Relaxed structures: Fm-3m CeO2(111) on P63/m Sr3GaN3(0001)

4 cells of CeO2(111) on 1 of Sr3GaN3(0001), with [1-10] along [11-20]; the film is strained by −1.6% and −1.6% in the plane and +2.0% along its normal. The learned potential PET-MAD placed the film on the substrate, for up to three pairs of terminations. DFT then relaxed up to 6 Å on each side of the interface, with the rest of the substrate held and the rest of the film rigid, and the same atoms of each slab alone.

The interface (24 Ce, 9 Ga, 27 N, 48 O and 27 Sr atoms), relaxed in r2SCAN+rVV10:
135
Lattice="7.5487 0 0 -3.7743 6.5373 0 0 0 56" pbc="T T F"
Ga 3.77 2.177 7.208
N 2.725 0.563 7.372
N 5.687 2.08 7.375
Sr 0.81 2.263 7.358
N 2.894 3.886 7.375
Sr -2.224 4.703 7.36
Sr 1.408 6.108 7.357
Sr 2.437 0.483 10.008
Sr 5.912 1.869 10.009
N 0.778 2.618 9.983
Sr 2.974 4.186 10.009
Ga -0.002 4.359 9.973
N -1.901 4.553 9.983
N 1.117 5.906 9.984
N 2.675 0.616 12.7
N 5.677 2.008 12.7
Ga 3.774 2.179 12.7
Sr 0.797 2.339 12.7
N 2.971 3.913 12.7
Sr -2.147 4.678 12.7
Sr 1.35 6.058 12.7
Sr 2.424 0.479 15.4
Sr 5.922 1.86 15.4
N 0.804 2.625 15.4
Sr 2.977 4.199 15.4
Ga 0 4.358 15.4
N -1.903 4.529 15.4
N 1.099 5.921 15.4
N 2.675 0.616 18.101
N 5.677 2.008 18.101
Ga 3.774 2.179 18.101
Sr 0.797 2.339 18.101
N 2.971 3.913 18.101
Sr -2.147 4.678 18.101
Sr 1.35 6.058 18.101
Sr 2.424 0.479 20.801
Sr 5.922 1.86 20.801
N 0.804 2.625 20.801
Sr 2.977 4.199 20.801
Ga 0 4.358 20.801
N -1.903 4.529 20.801
N 1.099 5.921 20.801
N 2.675 0.616 23.502
N 5.677 2.008 23.502
Ga 3.774 2.179 23.502
Sr 0.797 2.339 23.502
N 2.971 3.913 23.502
Sr -2.147 4.678 23.502
Sr 1.35 6.058 23.502
Sr 2.447 0.497 26.205
Sr 5.894 1.878 26.206
N 0.783 2.628 26.177
Sr 2.975 4.173 26.206
Ga -0.002 4.362 26.173
N -1.896 4.548 26.178
N 1.107 5.909 26.177
Sr 0.739 2.304 28.822
Sr -2.159 4.754 28.823
Sr 1.412 6.039 28.822
N 2.637 0.648 28.884
N 5.672 1.973 28.891
N 3.006 3.941 28.886
Ga 3.771 2.188 29.163
O 0.119 2.245 31.239
O -1.914 5.332 31.24
O 1.777 5.546 31.239
O 3.767 2.195 31.277
Ce 1.913 1.047 32.048
Ce 5.69 1.164 32.042
Ce 3.7 4.377 32.045
Ce -0.007 4.375 32.201
O -0.007 0.018 32.826
O 3.744 0.014 32.902
O -1.88 3.265 32.902
O 1.891 3.308 32.903
O 1.872 1.105 34.432
O 5.659 1.1 34.432
O 3.771 4.383 34.432
O -0.007 4.375 34.468
Ce -0.007 0.017 35.245
Ce 3.766 0.028 35.265
Ce 1.89 3.282 35.265
Ce 5.646 3.28 35.265
O -0.007 2.195 36.056
O 3.767 2.197 36.059
O -1.896 5.466 36.056
O 1.882 5.466 36.056
O -0.007 0.017 37.644
O 3.767 0.017 37.644
O -1.894 3.286 37.644
O 1.88 3.286 37.644
Ce -0.007 2.196 38.449
Ce 3.767 2.196 38.449
Ce -1.894 5.465 38.449
Ce 1.88 5.465 38.449
O 1.88 1.107 39.253
O 5.655 1.107 39.253
O -0.007 4.375 39.253
O 3.767 4.375 39.253
O -0.007 2.196 40.837
O 3.767 2.196 40.837
O -1.894 5.465 40.837
O 1.88 5.465 40.837
Ce 1.88 1.106 41.642
Ce 5.655 1.106 41.642
Ce -0.007 4.375 41.642
Ce 3.767 4.375 41.642
O -0.007 0.017 42.446
O 3.767 0.017 42.446
O -1.894 3.286 42.446
O 1.88 3.286 42.446
O 1.88 1.106 44.019
O 5.655 1.106 44.019
O -0.007 4.375 44.019
O 3.768 4.375 44.019
Ce -0.008 0.018 44.815
Ce 3.766 0.018 44.815
Ce -1.895 3.287 44.815
Ce 1.879 3.287 44.815
O -0.006 2.197 45.635
O 3.768 2.197 45.635
O -1.893 5.465 45.635
O 1.881 5.465 45.635
O -0.005 0.018 47.188
O 3.769 0.018 47.188
O -1.892 3.286 47.188
O 1.882 3.286 47.188
Ce -0.005 2.195 48.001
Ce 3.77 2.195 48.001
Ce -1.892 5.464 48.001
Ce 1.882 5.464 48.001
O 1.884 1.107 48.796
O 5.659 1.107 48.796
O -0.003 4.376 48.796
O 3.772 4.376 48.796

The strained slab of Fm-3m CeO2(111) alone (24 Ce and 48 O atoms), relaxed in r2SCAN+rVV10:
72
Lattice="7.5487 0 0 -3.7743 6.5373 0 0 0 30.72" pbc="T T F"
O -0.01 2.205 6.612
O 3.764 2.205 6.612
O -1.898 5.473 6.612
O 1.877 5.473 6.612
Ce 1.877 1.115 7.406
Ce 5.651 1.115 7.406
Ce -0.01 4.384 7.406
Ce 3.764 4.384 7.406
O -0.011 0.026 8.216
O 3.764 0.026 8.216
O -1.898 3.294 8.216
O 1.877 3.294 8.216
O 1.878 1.114 9.76
O 5.652 1.114 9.76
O -0.01 4.383 9.76
O 3.765 4.383 9.76
Ce -0.01 0.025 10.572
Ce 3.765 0.025 10.572
Ce -1.897 3.293 10.572
Ce 1.877 3.293 10.572
O -0.01 2.204 11.378
O 3.764 2.204 11.378
O -1.897 5.473 11.378
O 1.877 5.473 11.378
O -0.009 0.024 12.96
O 3.765 0.024 12.96
O -1.896 3.293 12.96
O 1.878 3.293 12.96
Ce -0.009 2.203 13.765
Ce 3.765 2.203 13.765
Ce -1.896 5.472 13.765
Ce 1.878 5.472 13.765
O 1.878 1.114 14.569
O 5.652 1.114 14.569
O -0.009 4.383 14.569
O 3.765 4.383 14.569
O -0.009 2.203 16.153
O 3.765 2.203 16.153
O -1.896 5.472 16.153
O 1.878 5.472 16.153
Ce 1.878 1.114 16.958
Ce 5.652 1.114 16.958
Ce -0.009 4.383 16.958
Ce 3.765 4.383 16.958
O -0.009 0.024 17.762
O 3.765 0.024 17.762
O -1.896 3.293 17.762
O 1.878 3.293 17.762
O 1.878 1.114 19.335
O 5.653 1.114 19.335
O -0.009 4.382 19.335
O 3.765 4.382 19.335
Ce -0.01 0.026 20.131
Ce 3.764 0.026 20.131
Ce -1.897 3.294 20.131
Ce 1.877 3.294 20.131
O -0.008 2.204 20.951
O 3.766 2.204 20.951
O -1.895 5.473 20.951
O 1.879 5.473 20.951
O -0.007 0.025 22.505
O 3.767 0.025 22.505
O -1.894 3.294 22.505
O 1.88 3.294 22.505
Ce -0.007 2.203 23.317
Ce 3.767 2.203 23.317
Ce -1.894 5.471 23.317
Ce 1.88 5.471 23.317
O 1.882 1.115 24.112
O 5.657 1.115 24.112
O -0.005 4.384 24.112
O 3.769 4.384 24.112
